Relaxed structures: Ni(001) on VN(110) (rock salt structure)

The metal film is strained to fit the substrate, and the learned potential PET-MAD placed it. DFT then relaxed the substrate's upper half and the film's two nearest planes, with the rest of the film rigid.

The substrate's slab alone (18 N and 18 V atoms), relaxed in r2SCAN+rVV10:
36
Lattice="2.894 4.0927 0 -5.788 4.0927 0 0 0 25.3291" pbc="T T F"
N -4.336 4.094 5.5
N -1.442 4.094 5.5
N 1.452 4.094 5.5
V -1.443 2.047 5.753
V -4.337 6.14 5.753
V -1.443 6.14 5.753
V -5.78 4.089 6.801
V -2.886 4.089 6.801
V 0.008 4.089 6.801
N 0.003 2.043 6.971
N -2.891 6.136 6.971
N 0.003 6.136 6.971
V -1.447 2.046 8.432
V 1.447 2.046 8.432
N -4.341 4.093 8.432
N -1.447 4.093 8.432
N 1.447 4.093 8.432
V -1.447 6.139 8.432
V -2.894 3.961 9.792
V -5.751 4.084 9.836
V -0.005 4.263 9.787
N -2.89 2.06 9.904
N -0.014 2.093 9.862
N -2.896 6.097 9.898
N -4.381 4.041 11.325
N -1.459 4.119 11.31
N 1.444 4.09 11.296
V 1.311 2.017 11.415
V -1.353 2.065 11.449
V -1.616 6.1 11.645
V -2.949 3.924 12.516
V 0.016 4.129 12.524
V -0.043 0.361 12.589
N -2.973 6.095 12.755
N -0.016 6.12 12.798
N -0.011 2.232 12.943

The substrate's slab alone (18 N and 18 V atoms), relaxed in r2SCAN+rVV10:
36
Lattice="2.894 4.0927 0 -5.788 4.0927 0 0 0 25.3291" pbc="T T F"
N -4.336 4.094 5.5
N -1.442 4.094 5.5
N 1.452 4.094 5.5
V -1.443 2.047 5.753
V -4.337 6.14 5.753
V -1.443 6.14 5.753
V -5.78 4.089 6.801
V -2.886 4.089 6.801
V 0.008 4.089 6.801
N 0.003 2.043 6.971
N -2.891 6.136 6.971
N 0.003 6.136 6.971
V -1.447 2.046 8.432
V 1.447 2.046 8.432
N -4.341 4.093 8.432
N -1.447 4.093 8.432
N 1.447 4.093 8.432
V -1.447 6.139 8.432
V -2.893 4.086 9.807
V 0.001 4.086 9.807
V -2.893 8.179 9.807
N -0.001 2.042 9.898
N -2.895 6.134 9.898
N -0.001 6.134 9.898
N -4.343 4.089 11.312
N -1.449 4.089 11.312
N 1.445 4.089 11.312
V -1.452 2.043 11.513
V 1.442 2.043 11.513
V -1.452 6.135 11.513
V -2.897 4.09 12.535
V -0.003 4.09 12.535
V 2.891 4.09 12.535
N -0.004 2.044 12.807
N -2.898 6.136 12.807
N -0.004 6.136 12.807

The strained film alone (24 Ni atoms), relaxed in r2SCAN+rVV10:
24
Lattice="2.894 4.0927 0 -5.788 4.0927 0 0 0 25.3291" pbc="T T F"
Ni -0.296 2.4 15.068
Ni -2.225 3.764 15.068
Ni 1.151 4.446 15.068
Ni -4.154 5.128 15.068
Ni -0.778 5.81 15.068
Ni -2.707 7.175 15.068
Ni -0.054 0.694 16.756
Ni -1.984 2.059 16.756
Ni 1.393 2.741 16.756
Ni -3.913 3.423 16.756
Ni -0.537 4.105 16.756
Ni -2.466 5.469 16.756
Ni -0.296 2.399 18.531
Ni -2.225 3.763 18.531
Ni 1.151 4.445 18.531
Ni -4.155 5.127 18.531
Ni -0.778 5.809 18.531
Ni -2.708 7.174 18.531
Ni -0.055 0.694 20.264
Ni -1.984 2.058 20.264
Ni 1.392 2.74 20.264
Ni -3.914 3.422 20.264
Ni -0.537 4.104 20.264
Ni -2.467 5.468 20.264

The substrate's slab alone (18 N and 18 V atoms), relaxed in r2SCAN+rVV10:
36
Lattice="2.894 4.0927 0 -5.788 4.0927 0 0 0 25.3291" pbc="T T F"
N -4.336 4.094 5.5
N -1.442 4.094 5.5
N 1.452 4.094 5.5
V -1.443 2.047 5.753
V -4.337 6.14 5.753
V -1.443 6.14 5.753
V -5.78 4.089 6.801
V -2.886 4.089 6.801
V 0.008 4.089 6.801
N 0.003 2.043 6.971
N -2.891 6.136 6.971
N 0.003 6.136 6.971
V -1.447 2.046 8.432
V 1.447 2.046 8.432
N -4.341 4.093 8.432
N -1.447 4.093 8.432
N 1.447 4.093 8.432
V -1.447 6.139 8.432
V 0.004 0.064 9.834
V -2.878 4.057 9.839
V -0.019 4.063 9.814
N -0.003 2.057 9.897
N -0.014 6.111 9.938
N -2.913 6.151 9.907
N -4.359 4.094 11.342
N 1.416 4.121 11.346
V 1.453 2.071 11.449
N -1.494 4.045 11.356
V -1.571 6.121 11.462
V -1.609 2.013 11.645
V -0.075 3.901 12.608
V 2.871 4.089 12.573
V -2.943 4.352 12.65
N -0.043 1.978 12.844
N -0.058 6.132 12.77
N -2.941 6.266 12.941
